Relaxed structures from a DFT study of an adlayer of EtCp on Si-terminated NiSi2(111)

They can include metastable forms and reference structures, such as a clean host or a free molecule. Learned potentials proposed many of the starting structures, and made any amorphous part.

A slab (C28H36Ni36Si72), relaxed in rev-vdW-DF2 with the first 54 atoms held:
172
Lattice="11.5344 0 0 -5.7672 9.9891 0 0 0 32.5" pbc="T T F"
Si 0 2.22 6
Si 3.845 2.22 6
Si 7.69 2.22 6
Si -1.922 5.55 6
Si 1.922 5.55 6
Si 5.767 5.55 6
Si -3.845 8.879 6
Si 0 8.879 6
Si 3.845 8.879 6
Ni 1.922 1.11 6.785
Ni 5.767 1.11 6.785
Ni 9.612 1.11 6.785
Ni 0 4.44 6.785
Ni 3.845 4.44 6.785
Ni 7.69 4.44 6.785
Ni -1.922 7.769 6.785
Ni 1.922 7.769 6.785
Ni 5.767 7.769 6.785
Si 0 0 7.57
Si 3.845 0 7.57
Si 7.69 0 7.57
Si -1.922 3.33 7.57
Si 1.922 3.33 7.57
Si 5.767 3.33 7.57
Si -3.845 6.659 7.57
Si 0 6.659 7.57
Si 3.845 6.659 7.57
Si 1.922 1.11 9.139
Si 5.767 1.11 9.139
Si 9.612 1.11 9.139
Si 0 4.44 9.139
Si 3.845 4.44 9.139
Si 7.69 4.44 9.139
Si -1.922 7.769 9.139
Si 1.922 7.769 9.139
Si 5.767 7.769 9.139
Ni 0 0 9.924
Ni 3.845 0 9.924
Ni 7.69 0 9.924
Ni -1.922 3.33 9.924
Ni 1.922 3.33 9.924
Ni 5.767 3.33 9.924
Ni -3.845 6.659 9.924
Ni 0 6.659 9.924
Ni 3.845 6.659 9.924
Si 0 2.22 10.709
Si 3.845 2.22 10.709
Si 7.69 2.22 10.709
Si -1.922 5.55 10.709
Si 1.922 5.55 10.709
Si 5.767 5.55 10.709
Si -3.845 8.879 10.709
Si 0 8.879 10.709
Si 3.845 8.879 10.709
Si -1.91 3.31 12.264
Si 1.988 3.309 12.28
Si 5.799 3.31 12.297
Si 7.693 6.641 12.283
Si 0.053 6.672 12.287
Si 3.88 6.651 12.296
Si -5.74 9.953 12.269
Si -1.881 9.972 12.293
Si 1.951 9.978 12.293
Ni 0.039 2.179 12.996
Ni 7.726 2.205 13.046
Ni -1.904 5.558 13.007
Ni -3.814 8.854 13.03
Ni 3.894 2.198 13.07
Ni 1.985 5.532 13.086
Ni 5.775 5.516 13.099
Ni 0.043 8.876 13.066
Ni 3.869 8.87 13.056
Si 0.016 4.412 13.585
Si 1.969 1.075 13.815
Si 9.652 1.094 13.826
Si 7.733 4.431 13.831
Si -1.885 7.778 13.844
Si 5.797 7.758 13.842
Si 5.82 1.098 13.893
Si 3.885 4.397 13.939
Si 1.964 7.77 13.895
Si 0.085 2.212 15.353
Si -1.832 5.589 15.389
Si -3.766 8.866 15.444
Si 3.935 2.168 15.523
Si 7.788 2.202 15.475
Si 5.84 5.513 15.511
Si 2.078 5.584 15.521
Si 3.917 8.923 15.478
Si 0.093 8.9 15.567
Ni 0.135 4.487 15.753
Ni 1.987 1.089 16.083
Ni 9.731 1.158 16.107
Ni 7.83 4.446 16.105
Ni -1.837 7.787 16.122
Ni 5.838 7.764 16.113
Ni 5.871 1.127 16.179
Ni 2.006 7.784 16.184
Ni 3.891 4.337 16.298
Si -1.706 3.408 16.832
Si 0.068 0.005 16.919
Si 1.808 3.292 16.86
Si 0.053 6.551 16.931
Si -3.751 6.669 16.922
Si 3.949 6.698 16.932
Si 3.91 0.014 17.013
Si 7.837 0.048 17.029
Si 5.98 3.333 16.971
C -0.679 3.982 18.376
C 4.133 4.387 18.355
C 0.741 3.367 18.596
C -0.427 5.507 18.617
C 4.112 5.88 18.699
H 3.33 3.829 18.836
C 5.506 3.853 18.776
H -3.284 9.406 18.831
H 0.692 2.301 18.875
H -1.351 6.017 18.935
C -2.273 9.846 18.947
C 7.981 0.044 18.982
H 3.475 8.151 19.129
H 1.214 9.626 19.224
H -1.256 3.651 19.261
H 3.212 6.17 19.264
H -1.078 7.949 19.258
H 5.461 2.932 19.38
H 8.228 4.521 19.374
C 5.396 6.116 19.401
C 3.345 9.186 19.422
C 6.174 5.007 19.451
C 8.241 1.349 19.641
H 2.872 1.944 19.606
H 7.572 2.204 19.567
C -1.298 8.951 19.609
C 1.251 4.26 19.667
C 0.622 5.461 19.682
C 3.522 1.089 19.777
H 5.673 7.087 19.817
H 1.215 7.469 20.049
C 7.495 4.869 20.129
H -3.399 6.955 20.119
C 4.173 9.921 20.216
C 9.388 1.268 20.386
H 2.028 3.975 20.374
C 0.872 6.59 20.629
C -0.741 9.604 20.664
H 5.103 9.573 20.672
C 4.438 0.94 20.784
C -3.525 6.123 20.829
H 7.419 4.041 20.86
H -0.485 2.391 21.145
H 4.075 3.781 21.135
H -0.098 6.898 21.06
H 9.51 3.258 21.186
C 9.969 2.27 21.339
H -2.547 5.935 21.299
H 0.032 9.225 21.333
H 2.862 6.058 21.383
H 7.316 6.454 21.617
H 5.908 2.158 21.724
C 1.857 6.304 21.76
C 4.846 1.881 21.879
C 4.003 3.142 22.027
H 2.943 2.89 22.189
H 1.516 5.459 22.379
H 1.958 7.185 22.41
H 4.841 1.318 22.83
C 9.771 1.845 22.803
H 4.341 3.742 22.885
H 10.232 0.866 22.998
H 8.699 1.761 23.04
H -1.314 2.577 23.49

A slab (C28H36Ni36Si72), relaxed in rev-vdW-DF2 with the first 54 atoms held:
172
Lattice="11.5344 0 0 -5.7672 9.9891 0 0 0 32.5" pbc="T T F"
Si 0 2.22 6
Si 3.845 2.22 6
Si 7.69 2.22 6
Si -1.922 5.55 6
Si 1.922 5.55 6
Si 5.767 5.55 6
Si -3.845 8.879 6
Si 0 8.879 6
Si 3.845 8.879 6
Ni 1.922 1.11 6.785
Ni 5.767 1.11 6.785
Ni 9.612 1.11 6.785
Ni 0 4.44 6.785
Ni 3.845 4.44 6.785
Ni 7.69 4.44 6.785
Ni -1.922 7.769 6.785
Ni 1.922 7.769 6.785
Ni 5.767 7.769 6.785
Si 0 0 7.57
Si 3.845 0 7.57
Si 7.69 0 7.57
Si -1.922 3.33 7.57
Si 1.922 3.33 7.57
Si 5.767 3.33 7.57
Si -3.845 6.659 7.57
Si 0 6.659 7.57
Si 3.845 6.659 7.57
Si 1.922 1.11 9.139
Si 5.767 1.11 9.139
Si 9.612 1.11 9.139
Si 0 4.44 9.139
Si 3.845 4.44 9.139
Si 7.69 4.44 9.139
Si -1.922 7.769 9.139
Si 1.922 7.769 9.139
Si 5.767 7.769 9.139
Ni 0 0 9.924
Ni 3.845 0 9.924
Ni 7.69 0 9.924
Ni -1.922 3.33 9.924
Ni 1.922 3.33 9.924
Ni 5.767 3.33 9.924
Ni -3.845 6.659 9.924
Ni 0 6.659 9.924
Ni 3.845 6.659 9.924
Si 0 2.22 10.709
Si 3.845 2.22 10.709
Si 7.69 2.22 10.709
Si -1.922 5.55 10.709
Si 1.922 5.55 10.709
Si 5.767 5.55 10.709
Si -3.845 8.879 10.709
Si 0 8.879 10.709
Si 3.845 8.879 10.709
Si -1.865 3.314 12.278
Si 1.954 3.312 12.288
Si 5.778 3.297 12.27
Si 3.859 6.644 12.284
Si -3.812 6.664 12.285
Si 0.05 6.657 12.289
Si -5.74 9.972 12.299
Si -1.907 9.97 12.292
Si 1.944 9.964 12.277
Ni 3.871 2.196 13.044
Ni 7.729 2.189 13.021
Ni 5.779 5.531 13.017
Ni -1.862 5.552 13.046
Ni 3.859 8.859 13.036
Ni 0.04 2.202 13.06
Ni 1.962 5.523 13.078
Ni -3.825 8.862 13.072
Ni 0.022 8.88 13.058
Si 7.717 4.426 13.612
Si 9.656 1.078 13.837
Si 5.771 7.75 13.838
Si 1.96 1.091 13.872
Si 5.8 1.105 13.86
Si 0.05 4.417 13.889
Si 3.881 4.408 13.884
Si -1.888 7.773 13.873
Si 1.941 7.752 13.861
Si 7.777 2.205 15.407
Si 5.824 5.498 15.427
Si 0.076 2.186 15.505
Si 3.894 2.169 15.481
Si 2.029 5.52 15.506
Si -1.779 5.574 15.459
Si -3.824 8.85 15.548
Si 3.884 8.847 15.491
Si 0.044 8.905 15.482
Ni 7.833 4.46 15.783
Ni 1.973 1.067 16.149
Ni 9.684 1.077 16.107
Ni 5.871 1.163 16.136
Ni 5.768 7.702 16.098
Ni 1.945 7.759 16.13
Ni 0.09 4.413 16.196
Ni 3.962 4.37 16.174
Ni -1.876 7.777 16.162
Si 7.701 6.569 16.834
Si 7.751 0.018 16.916
Si 2.009 3.283 16.941
Si 9.594 3.327 16.861
Si 0.034 6.657 16.935
Si 3.956 0.032 16.994
Si 6.023 3.405 16.98
Si -5.709 9.914 17
Si 3.864 6.606 17.054
C 7.174 4.097 18.455
C 8.633 3.545 18.607
C 7.385 5.643 18.562
H 2.398 5.709 18.69
C 4.015 0.076 18.943
C 3.271 6.352 18.936
H 4.602 9.226 18.915
C 5.567 9.774 18.93
H 8.642 2.536 19.05
H 6.496 6.147 18.975
H -0.977 1.902 19.142
H 2.182 8.327 19.207
H -2.642 9.454 19.178
H 3.072 2.124 19.273
H -0.093 8.558 19.33
C 3.93 1.472 19.431
H 6.664 3.811 19.397
H -0.192 3.97 19.396
C -2.221 4.595 19.431
C -2.925 5.752 19.385
C -0.331 1.129 19.541
C -0.461 9.573 19.475
C 2.885 7.609 19.621
H 4.636 4.71 19.717
H 6.855 8.044 19.677
H -2.603 6.688 19.84
C -4.973 9.085 19.799
C 4.211 5.698 19.887
H 8.076 0.527 20.076
C 5.069 1.761 20.123
C -0.919 4.369 20.131
H -0.132 6.399 20.078
C 5.935 0.595 20.158
C 0.496 1.213 20.615
H 5.284 2.707 20.616
C 7.274 0.525 20.84
C -0.319 5.596 20.809
C 3.561 7.691 20.798
C -4.589 9.929 20.806
H -1.06 3.559 20.87
C 4.379 6.503 20.981
H -2.187 8.323 21.18
H 0.647 2.085 21.253
H 0.646 5.349 21.277
H 1.587 9.537 21.342
H 7.587 2.629 21.36
H 6.755 5.001 21.411
H 3.53 8.519 21.509
H -0.984 5.998 21.59
C 7.556 1.641 21.845
H -3.593 7.516 21.923
H 2.826 0.547 21.996
C -2.915 8.379 22.001
C -3.668 9.704 21.97
H 5.414 4.14 22.211
C 5.203 6.304 22.217
H 8.532 1.484 22.328
C 6.048 5.038 22.255
H 5.847 7.193 22.343
H 6.788 1.679 22.633
H -2.351 8.277 22.94
H -4.266 9.815 22.895
H 4.524 6.323 23.09
H 6.636 4.982 23.182

A slab (C28H36Ni36Si72), relaxed in rev-vdW-DF2 with the first 54 atoms held:
172
Lattice="11.5344 0 0 -5.7672 9.9891 0 0 0 32.5" pbc="T T F"
Si 0 2.22 6
Si 3.845 2.22 6
Si 7.69 2.22 6
Si -1.922 5.55 6
Si 1.922 5.55 6
Si 5.767 5.55 6
Si -3.845 8.879 6
Si 0 8.879 6
Si 3.845 8.879 6
Ni 1.922 1.11 6.785
Ni 5.767 1.11 6.785
Ni 9.612 1.11 6.785
Ni 0 4.44 6.785
Ni 3.845 4.44 6.785
Ni 7.69 4.44 6.785
Ni -1.922 7.769 6.785
Ni 1.922 7.769 6.785
Ni 5.767 7.769 6.785
Si 0 0 7.57
Si 3.845 0 7.57
Si 7.69 0 7.57
Si -1.922 3.33 7.57
Si 1.922 3.33 7.57
Si 5.767 3.33 7.57
Si -3.845 6.659 7.57
Si 0 6.659 7.57
Si 3.845 6.659 7.57
Si 1.922 1.11 9.139
Si 5.767 1.11 9.139
Si 9.612 1.11 9.139
Si 0 4.44 9.139
Si 3.845 4.44 9.139
Si 7.69 4.44 9.139
Si -1.922 7.769 9.139
Si 1.922 7.769 9.139
Si 5.767 7.769 9.139
Ni 0 0 9.924
Ni 3.845 0 9.924
Ni 7.69 0 9.924
Ni -1.922 3.33 9.924
Ni 1.922 3.33 9.924
Ni 5.767 3.33 9.924
Ni -3.845 6.659 9.924
Ni 0 6.659 9.924
Ni 3.845 6.659 9.924
Si 0 2.22 10.709
Si 3.845 2.22 10.709
Si 7.69 2.22 10.709
Si -1.922 5.55 10.709
Si 1.922 5.55 10.709
Si 5.767 5.55 10.709
Si -3.845 8.879 10.709
Si 0 8.879 10.709
Si 3.845 8.879 10.709
Si -1.882 3.316 12.296
Si 1.942 3.32 12.27
Si 5.816 3.346 12.279
Si -3.817 6.644 12.297
Si 0.015 6.615 12.285
Si 3.886 6.646 12.295
Si -5.734 9.97 12.292
Si -1.908 9.963 12.264
Si 1.983 9.972 12.286
Ni 3.869 2.225 13.005
Ni 1.955 5.527 13.033
Ni 0.036 8.835 13.003
Ni -3.813 8.866 13.041
Ni 0.04 2.196 13.052
Ni 7.739 2.222 13.077
Ni -1.917 5.517 13.105
Ni 5.808 5.544 13.075
Ni 3.894 8.861 13.063
Si 5.787 1.082 13.591
Si 1.967 1.097 13.825
Si 0.04 4.417 13.847
Si 3.878 4.441 13.849
Si 1.972 7.738 13.813
Si -1.888 7.752 13.834
Si 9.669 1.095 13.875
Si 7.704 4.432 13.944
Si 5.816 7.761 13.889
Si 3.933 2.221 15.372
Si 2.005 5.537 15.449
Si 0.102 8.851 15.377
Si 0.129 2.176 15.473
Si 7.84 2.251 15.512
Si -1.869 5.533 15.519
Si 5.822 5.567 15.533
Si -3.767 8.884 15.469
Si 3.952 8.866 15.551
Ni 5.916 1.118 15.762
Ni 2.08 1.101 16.103
Ni 0.089 4.413 16.119
Ni 3.917 4.428 16.132
Ni -1.817 7.79 16.111
Ni 2.012 7.755 16.078
Ni 9.717 1.098 16.159
Ni 5.87 7.77 16.174
Ni 7.676 4.429 16.302
Si 4.07 0.054 16.847
Si 7.689 0.009 16.871
Si 5.726 3.143 16.919
Si -1.781 3.311 16.946
Si 2.011 3.3 16.928
Si 0.092 6.657 16.911
Si 0.152 0.028 17.004
Si -3.712 6.746 16.976
Si 3.912 6.666 17.011
C 5.13 0.613 18.385
C 7.845 4.589 18.353
C 6.59 0.068 18.555
C 5.306 2.137 18.674
C 9.141 3.857 18.722
H 6.962 4.149 18.811
H 2.478 6.076 18.813
C 8.019 6.051 18.78
H 0.828 8.992 18.839
C 3.493 6.506 18.939
C 0.196 0.181 18.959
H 4.353 2.598 18.982
H -0.556 2.315 19.171
H 5.049 9.6 19.201
H 4.594 0.231 19.278
H 8.967 2.933 19.3
H 4.622 4.576 19.303
H -1.619 8.123 19.32
C 0.224 1.593 19.392
C -1.579 4.886 19.413
H 7.184 6.437 19.39
H -4.042 8.555 19.414
C -2.185 6.097 19.457
C -4.329 9.597 19.523
C 7.084 0.954 19.636
C 4.428 5.591 19.634
H 2.904 8.617 19.568
C 6.34 2.081 19.768
H -0.596 4.675 19.837
C 3.519 7.742 19.768
C 1.375 1.838 20.095
H 1.496 3.977 20.09
H 0.468 6.886 20.082
C -1.666 7.34 20.103
C 2.117 0.592 20.182
H 7.914 0.684 20.287
H 6.548 4.065 20.597
H 3.069 0.482 20.705
C 1.787 3.131 20.737
C 4.958 6.235 20.708
H 2.887 3.176 20.814
C -0.312 7.205 20.793
C 4.394 7.573 20.808
H -2.422 7.703 20.827
C 6.393 3.029 20.933
H 9.818 0.426 21.176
H 0.005 8.167 21.224
H 5.385 3.036 21.392
H 5.682 5.834 21.419
H 8.457 2.73 21.587
H -0.346 6.464 21.606
H 5.847 8.789 21.771
C 4.787 8.504 21.915
C 7.436 2.697 21.998
H 0.077 3.33 22.078
C 1.176 3.317 22.133
C 3.945 9.765 22.057
H 2.879 9.517 22.183
H 7.275 1.696 22.423
H 1.512 4.262 22.587
H 1.465 2.492 22.802
H 7.386 3.426 22.819
H 10.03 0.364 22.93
H 4.764 7.934 22.861

A slab (C28H36Ni36Si72), relaxed in rev-vdW-DF2 with the first 54 atoms held:
172
Lattice="11.5344 0 0 -5.7672 9.9891 0 0 0 32.5" pbc="T T F"
Si 0 2.22 6
Si 3.845 2.22 6
Si 7.69 2.22 6
Si -1.922 5.55 6
Si 1.922 5.55 6
Si 5.767 5.55 6
Si -3.845 8.879 6
Si 0 8.879 6
Si 3.845 8.879 6
Ni 1.922 1.11 6.785
Ni 5.767 1.11 6.785
Ni 9.612 1.11 6.785
Ni 0 4.44 6.785
Ni 3.845 4.44 6.785
Ni 7.69 4.44 6.785
Ni -1.922 7.769 6.785
Ni 1.922 7.769 6.785
Ni 5.767 7.769 6.785
Si 0 0 7.57
Si 3.845 0 7.57
Si 7.69 0 7.57
Si -1.922 3.33 7.57
Si 1.922 3.33 7.57
Si 5.767 3.33 7.57
Si -3.845 6.659 7.57
Si 0 6.659 7.57
Si 3.845 6.659 7.57
Si 1.922 1.11 9.139
Si 5.767 1.11 9.139
Si 9.612 1.11 9.139
Si 0 4.44 9.139
Si 3.845 4.44 9.139
Si 7.69 4.44 9.139
Si -1.922 7.769 9.139
Si 1.922 7.769 9.139
Si 5.767 7.769 9.139
Ni 0 0 9.924
Ni 3.845 0 9.924
Ni 7.69 0 9.924
Ni -1.922 3.33 9.924
Ni 1.922 3.33 9.924
Ni 5.767 3.33 9.924
Ni -3.845 6.659 9.924
Ni 0 6.659 9.924
Ni 3.845 6.659 9.924
Si 0 2.22 10.709
Si 3.845 2.22 10.709
Si 7.69 2.22 10.709
Si -1.922 5.55 10.709
Si 1.922 5.55 10.709
Si 5.767 5.55 10.709
Si -3.845 8.879 10.709
Si 0 8.879 10.709
Si 3.845 8.879 10.709
Si -1.885 3.307 12.292
Si 1.943 3.317 12.28
Si 5.798 3.346 12.283
Si 0.03 6.633 12.283
Si -3.828 6.656 12.301
Si 3.875 6.676 12.301
Si -5.742 9.96 12.308
Si -1.912 9.967 12.281
Si 1.986 9.96 12.294
Ni 0.03 2.182 13.037
Ni 3.862 2.223 13.02
Ni 7.738 2.201 13.025
Ni -1.904 5.535 13.049
Ni 1.964 5.539 13.019
Ni 5.781 5.567 13.036
Ni 0.038 8.841 13.009
Ni -3.821 8.861 13.06
Ni 3.887 8.877 13.124
Si 5.796 1.088 13.617
Si 0.042 4.415 13.772
Si 7.693 4.43 13.806
Si -1.891 7.759 13.836
Si 1.952 1.091 13.853
Si 9.658 1.114 13.942
Si 3.875 4.45 13.856
Si 1.96 7.732 13.871
Si 5.81 7.758 13.95
Si 3.927 2.231 15.408
Si -1.871 5.534 15.438
Si 0.08 8.847 15.414
Si 0.094 2.16 15.496
Si 7.816 2.237 15.488
Si 1.991 5.533 15.479
Si 5.802 5.576 15.528
Si -3.777 8.845 15.553
Si 3.923 8.867 15.646
Ni 5.897 1.117 15.785
Ni 0.095 4.376 15.991
Ni 7.668 4.415 16.05
Ni 2.067 1.085 16.124
Ni 3.905 4.433 16.133
Ni 1.958 7.724 16.144
Ni -1.829 7.768 16.107
Ni 9.68 1.142 16.247
Ni 5.864 7.758 16.247
Si 4.066 0.038 16.87
Si 7.656 0.001 16.889
Si 5.777 3.186 16.939
Si 1.984 3.303 16.926
Si 0.129 0.047 17.037
Si -1.876 3.58 17.034
Si -0.028 6.52 17.035
Si -3.658 6.567 17.056
Si 3.89 6.642 17.052
C 5.125 0.603 18.416
C 6.572 0.038 18.569
C -1.847 4.795 18.608
C 5.343 2.127 18.668
C -0.579 5.691 18.792
C -3.012 5.83 18.804
H 0.807 8.965 18.849
H 2.558 5.984 18.924
C 0.237 0.158 18.983
H 4.417 2.622 19.008
C 3.554 6.464 18.992
H 0.304 5.108 19.101
H 7.604 5.363 19.183
H -3.602 8.957 19.21
H 5.267 9.367 19.249
H 4.587 0.237 19.314
H 4.817 4.604 19.251
H -1.012 2.012 19.397
C -4.148 9.869 19.444
C -0.055 1.506 19.522
H -1.884 4.151 19.512
C 7.141 0.945 19.586
C 4.587 5.601 19.61
C 6.447 2.106 19.678
H 2.911 8.546 19.668
C -1.05 6.667 19.829
C -2.401 6.77 19.792
C 3.576 7.698 19.821
C 2.073 0.957 20.145
H 6.849 4.139 20.148
H 8.021 0.699 20.179
C 1.035 1.975 20.206
H 0.777 7.694 20.27
H -2.997 7.419 20.436
H 1.966 3.879 20.523
H 3.061 1.064 20.596
C 5.17 6.276 20.636
C 6.679 3.189 20.678
C -0.099 7.287 20.805
C 4.532 7.573 20.795
H 0.226 3.837 20.86
C 1.16 3.261 20.965
H 8.782 2.81 21.138
H 5.736 3.349 21.235
H -1.096 9.195 21.158
H 9.721 0.371 21.265
H 5.982 5.92 21.273
H 0.328 6.463 21.412
C 7.821 2.943 21.66
C -0.693 8.345 21.729
H 5.937 8.921 21.663
C 4.929 8.522 21.887
C 3.971 9.682 22.129
H 7.644 2.042 22.265
H 7.932 3.797 22.345
H -1.512 7.931 22.336
H 2.945 9.323 22.313
H 0.072 8.737 22.415
C 1.463 3.046 22.453
H 2.408 2.499 22.594
H 5.049 7.935 22.815
H 0.664 2.461 22.933
H 10.054 0.288 22.998
H 1.551 4.008 22.979

A slab (C35H45Ni36Si72), relaxed in rev-vdW-DF2 with the first 54 atoms held:
188
Lattice="11.5344 0 0 -5.7672 9.9891 0 0 0 32.5" pbc="T T F"
Si 0 2.22 6
Si 3.845 2.22 6
Si 7.69 2.22 6
Si -1.922 5.55 6
Si 1.922 5.55 6
Si 5.767 5.55 6
Si -3.845 8.879 6
Si 0 8.879 6
Si 3.845 8.879 6
Ni 1.922 1.11 6.785
Ni 5.767 1.11 6.785
Ni 9.612 1.11 6.785
Ni 0 4.44 6.785
Ni 3.845 4.44 6.785
Ni 7.69 4.44 6.785
Ni -1.922 7.769 6.785
Ni 1.922 7.769 6.785
Ni 5.767 7.769 6.785
Si 0 0 7.57
Si 3.845 0 7.57
Si 7.69 0 7.57
Si -1.922 3.33 7.57
Si 1.922 3.33 7.57
Si 5.767 3.33 7.57
Si -3.845 6.659 7.57
Si 0 6.659 7.57
Si 3.845 6.659 7.57
Si 1.922 1.11 9.139
Si 5.767 1.11 9.139
Si 9.612 1.11 9.139
Si 0 4.44 9.139
Si 3.845 4.44 9.139
Si 7.69 4.44 9.139
Si -1.922 7.769 9.139
Si 1.922 7.769 9.139
Si 5.767 7.769 9.139
Ni 0 0 9.924
Ni 3.845 0 9.924
Ni 7.69 0 9.924
Ni -1.922 3.33 9.924
Ni 1.922 3.33 9.924
Ni 5.767 3.33 9.924
Ni -3.845 6.659 9.924
Ni 0 6.659 9.924
Ni 3.845 6.659 9.924
Si 0 2.22 10.709
Si 3.845 2.22 10.709
Si 7.69 2.22 10.709
Si -1.922 5.55 10.709
Si 1.922 5.55 10.709
Si 5.767 5.55 10.709
Si -3.845 8.879 10.709
Si 0 8.879 10.709
Si 3.845 8.879 10.709
Si -1.91 3.311 12.265
Si 1.977 3.305 12.281
Si 5.795 3.308 12.293
Si 7.692 6.644 12.285
Si 0.05 6.668 12.284
Si 3.884 6.652 12.297
Si -5.739 9.953 12.285
Si -1.882 9.967 12.299
Si 1.962 9.973 12.298
Ni 0.027 2.182 13.002
Ni 7.727 2.204 13.034
Ni -1.907 5.558 13.004
Ni -3.813 8.856 13.034
Ni 3.883 2.196 13.059
Ni 1.985 5.532 13.063
Ni 5.777 5.512 13.087
Ni 0.053 8.867 13.066
Ni 3.875 8.864 13.063
Si 0.017 4.417 13.59
Si 1.953 1.075 13.824
Si 5.815 1.094 13.843
Si 9.646 1.084 13.849
Si 7.731 4.426 13.826
Si -1.887 7.775 13.839
Si 5.801 7.753 13.85
Si 3.879 4.4 13.915
Si 1.972 7.757 13.895
Si 0.044 2.199 15.384
Si -1.85 5.589 15.386
Si 3.898 2.156 15.501
Si 7.773 2.187 15.459
Si 5.838 5.506 15.501
Si 2.062 5.569 15.496
Si -3.768 8.863 15.482
Si 3.94 8.905 15.542
Si 0.115 8.877 15.555
Ni 0.109 4.482 15.754
Ni 1.946 1.094 16.086
Ni 5.843 1.111 16.106
Ni 9.688 1.131 16.129
Ni 7.822 4.431 16.098
Ni 5.857 7.737 16.11
Ni -1.829 7.784 16.114
Ni 2.027 7.747 16.184
Ni 3.877 4.338 16.259
Si 1.808 3.312 16.835
Si -1.722 3.401 16.825
Si 5.954 3.301 16.896
Si 0.03 6.542 16.948
Si -3.753 6.656 16.948
Si 3.903 0.007 16.976
Si 7.778 0.022 17.043
Si 3.976 6.667 16.974
Si -5.692 9.965 17.059
C 4.082 4.333 18.312
C -0.682 3.994 18.36
C 0.782 3.464 18.549
C -0.515 5.516 18.633
C 5.423 3.716 18.702
C 4.13 5.801 18.737
H -3.318 9.552 18.745
H 3.256 3.803 18.785
H 4.605 9.029 18.831
H 0.578 9.439 18.794
H 0.781 2.408 18.857
H -1.475 5.989 18.892
C 1.629 9.778 18.948
C -2.272 9.891 18.887
C 5.424 9.764 18.989
H 9.875 1.61 19.063
H 5.312 2.761 19.241
H 2.561 7.736 19.173
H -1.215 3.622 19.263
H 8.158 4.209 19.287
H 3.246 6.086 19.327
H -1.364 7.87 19.372
H 2.989 2.038 19.474
C 6.137 4.78 19.457
C 5.414 5.928 19.469
C 10.64 1.025 19.563
C 2.389 8.703 19.63
C 3.523 1.126 19.728
C 1.22 4.345 19.662
C -1.52 8.895 19.689
H 6.895 1.842 19.782
C 0.467 5.469 19.761
C 7.394 0.892 19.941
H 5.703 6.845 19.98
H -4.612 8.353 19.992
C 7.457 4.51 20.093
C -5.184 9.275 20.052
H -3.313 6.542 20.302
H 1.986 4.063 20.38
H 0.652 7.453 20.517
H 7.362 3.612 20.729
C -0.332 1.251 20.777
C -1.112 9.478 20.847
C 4.211 0.875 20.881
C 8.042 5.646 20.917
C 0.465 6.438 20.896
C 2.751 9.121 20.87
C 0.556 0.15 21.113
C 8.024 0.485 21.084
H 4.046 3.729 21.164
H -0.562 6.471 21.307
H -0.511 2.116 21.42
H -2.532 5.347 21.364
H 2.491 6.107 21.647
H 3.332 8.549 21.596
H -0.535 9.006 21.644
H 7.364 5.93 21.735
C 4.511 1.784 22.035
C 3.783 3.122 22.044
C 1.453 6.126 22.016
H 5.6 1.961 22.059
H 2.692 2.98 22.054
H -3.238 8.341 22.09
H 7.728 2.212 22.323
C 8.202 1.218 22.378
C 1.218 0.05 22.455
H 2.027 0.799 22.511
H 9.28 1.399 22.538
H 1.243 5.148 22.476
H 1.395 6.892 22.803
H 6.729 7.913 22.818
C -4 8.663 22.812
H 4.053 3.708 22.936
H 4.294 1.238 22.973
H 0.482 0.364 23.218
H 6.586 0.234 23.483
C 7.66 0.443 23.588
H 2.411 9.468 23.701
H -3.537 8.672 23.811
H 7.807 1.013 24.517
